Relaxed surfaces of AlTaO4 (C2/m)

Miller indices refer to the conventional cell with roughly a = 12.1 Å, b = 3.7 Å, c = 6.5 Å, beta = 107.6°. A slab's termination, or an adsorbate's site, needn't be the most stable one. Unless it was free, the lattice is the bulk crystal's, which may come from another functional.

A (001) slab with OH added as an adsorbate (8 Al, 1 H, 33 O and 8 Ta atoms, net moment 1 μB), relaxed in r2SCAN with the first 24 atoms held:
50
Lattice="1.8892 6.0656 0 -7.5567 0 0 0 0 25.5364" pbc="T T F"
O -3.778 0.048 6.139
O 0 0.048 6.139
O -3.778 3.857 6.261
O 0 3.857 6.261
O -5.668 2.302 6.395
O -1.889 2.302 6.395
Al -5.668 4.32 6.521
Al -1.889 4.32 6.521
Ta -3.778 1.805 6.769
Ta 0 1.805 6.769
O -5.668 4.392 8.309
O -1.889 4.392 8.309
O -3.778 1.675 8.567
O 0 1.675 8.567
Ta -5.668 4.251 10.103
Ta -1.889 4.251 10.103
O -3.778 3.758 10.284
O 0 3.758 10.284
Al -3.778 1.809 10.395
Al 0 1.809 10.395
O -5.668 2.174 10.639
O -1.889 2.174 10.639
O -5.668 6.052 10.682
O -1.889 6.052 10.682
O -1.888 4.125 12.325
O -3.781 1.923 12.396
O 0.005 1.915 12.38
O -5.675 4.12 12.376
Al -5.677 2.288 12.632
Al -1.874 2.3 12.622
O -5.676 0.316 12.764
O -1.89 0.351 12.766
Ta -1.892 5.917 12.917
Ta -5.674 5.912 12.981
O -5.701 2.362 14.442
O -1.781 2.519 14.414
O -1.885 5.722 14.714
O -5.733 5.781 14.789
Ta -5.633 2.313 16.244
Ta -1.853 2.458 16.216
O -3.725 2.609 16.455
Al -1.79 5.759 16.484
O 0.023 1.685 16.589
Al 1.454 5.893 16.58
O -2.117 0.483 16.766
O -6.062 4.084 16.8
O -5.146 0.526 16.957
O -1.537 4.114 16.989
H -4.368 5.747 18.025
O -5.333 5.649 18.238

A (001) slab with OH added as an adsorbate (8 Al, 1 H, 33 O and 8 Ta atoms, net moment 1 μB), relaxed in r2SCAN with the first 24 atoms held:
50
Lattice="1.8892 6.0656 0 -7.5567 0 0 0 0 25.5364" pbc="T T F"
O -3.778 0.048 6.139
O 0 0.048 6.139
O -3.778 3.857 6.261
O 0 3.857 6.261
O -5.668 2.302 6.395
O -1.889 2.302 6.395
Al -5.668 4.32 6.521
Al -1.889 4.32 6.521
Ta -3.778 1.805 6.769
Ta 0 1.805 6.769
O -5.668 4.392 8.309
O -1.889 4.392 8.309
O -3.778 1.675 8.567
O 0 1.675 8.567
Ta -5.668 4.251 10.103
Ta -1.889 4.251 10.103
O -3.778 3.758 10.284
O 0 3.758 10.284
Al -3.778 1.809 10.395
Al 0 1.809 10.395
O -5.668 2.174 10.639
O -1.889 2.174 10.639
O -5.668 6.052 10.682
O -1.889 6.052 10.682
O -1.891 4.117 12.347
O -3.78 1.93 12.402
O 0.001 1.931 12.399
O -5.667 4.115 12.362
Al -1.89 2.295 12.633
O -1.891 0.348 12.74
Al -5.667 2.299 12.68
O -5.666 0.344 12.762
Ta -5.669 5.92 12.921
Ta -1.888 5.916 12.927
O -5.668 2.4 14.515
O -1.889 2.437 14.458
O -1.866 5.749 14.719
O -5.688 5.791 14.714
Ta -5.648 2.251 16.34
Ta -1.894 2.301 16.251
Al -1.871 5.833 16.498
Al -5.677 5.928 16.484
O -3.758 1.775 16.607
O -0.015 1.788 16.621
O -5.664 0.22 16.737
O -1.888 0.247 16.779
O -5.685 4.13 16.777
O -1.872 4.05 16.912
O -5.632 2.744 18.473
H -6.481 3.103 18.768

A (001) slab (8 Al, 32 O and 8 Ta atoms), relaxed in r2SCAN with the first 24 atoms held:
48
Lattice="1.8892 6.0656 0 -7.5567 0 0 0 0 25.5364" pbc="T T F"
O -3.778 0.048 6.139
O 0 0.048 6.139
O -3.778 3.857 6.261
O 0 3.857 6.261
O -5.668 2.302 6.395
O -1.889 2.302 6.395
Al -5.668 4.32 6.521
Al -1.889 4.32 6.521
Ta -3.778 1.805 6.769
Ta 0 1.805 6.769
O -5.668 4.392 8.309
O -1.889 4.392 8.309
O -3.778 1.675 8.567
O 0 1.675 8.567
Ta -5.668 4.251 10.103
Ta -1.889 4.251 10.103
O -3.778 3.758 10.284
O 0 3.758 10.284
Al -3.778 1.809 10.395
Al 0 1.809 10.395
O -5.668 2.174 10.639
O -1.889 2.174 10.639
O -5.668 6.052 10.682
O -1.889 6.052 10.682
O -1.893 4.123 12.331
O -3.781 1.929 12.417
O 0.006 1.92 12.374
O -5.668 4.119 12.362
Al -1.874 2.302 12.632
Al -5.678 2.296 12.667
O -5.673 0.334 12.779
O -1.891 0.351 12.754
Ta -5.672 5.917 12.938
Ta -1.89 5.916 12.926
O -1.738 2.486 14.43
O -5.748 2.407 14.489
O -1.879 5.705 14.717
O -5.741 5.751 14.741
Ta -1.846 2.418 16.231
Ta -5.636 2.352 16.299
O -3.709 2.559 16.435
Al -1.833 5.744 16.499
Al 1.46 5.844 16.475
O 0.023 1.592 16.686
O -2.11 0.421 16.763
O -5.186 0.537 16.923
O -5.937 4.141 16.937
O -1.536 4.086 16.979

A (001) slab (8 Al, 32 O and 8 Ta atoms), relaxed in HSE06+D4 with the first 24 atoms held:
48
Lattice="1.8892 6.0656 0 -7.5567 0 0 0 0 25.5364" pbc="T T F"
O -3.778 0.048 6.139
O 0 0.048 6.139
O -3.778 3.857 6.261
O 0 3.857 6.261
O -5.668 2.302 6.395
O -1.889 2.302 6.395
Al -5.668 4.32 6.521
Al -1.889 4.32 6.521
Ta -3.778 1.805 6.769
Ta 0 1.805 6.769
O -5.668 4.392 8.309
O -1.889 4.392 8.309
O -3.778 1.675 8.567
O 0 1.675 8.567
Ta -5.668 4.251 10.103
Ta -1.889 4.251 10.103
O -3.778 3.758 10.284
O 0 3.758 10.284
Al -3.778 1.809 10.395
Al 0 1.809 10.395
O -5.668 2.174 10.639
O -1.889 2.174 10.639
O -5.668 6.052 10.682
O -1.889 6.052 10.682
O -5.668 4.122 12.331
O -1.889 4.122 12.331
O -3.778 1.926 12.381
O 0 1.926 12.381
Al -5.668 2.298 12.621
Al -1.889 2.298 12.621
O -5.668 0.347 12.736
O -1.889 0.347 12.736
Ta -5.668 5.924 12.906
Ta -1.889 5.924 12.906
O -5.668 2.438 14.438
O -1.889 2.438 14.438
O -5.668 5.78 14.692
O -1.889 5.78 14.692
Ta -5.668 2.308 16.228
Ta -1.889 2.308 16.228
Al -5.668 5.856 16.47
Al -1.889 5.856 16.47
O -3.778 1.813 16.592
O 0 1.813 16.592
O -5.668 0.265 16.733
O -1.889 0.265 16.733
O -5.668 4.063 16.851
O -1.889 4.063 16.851
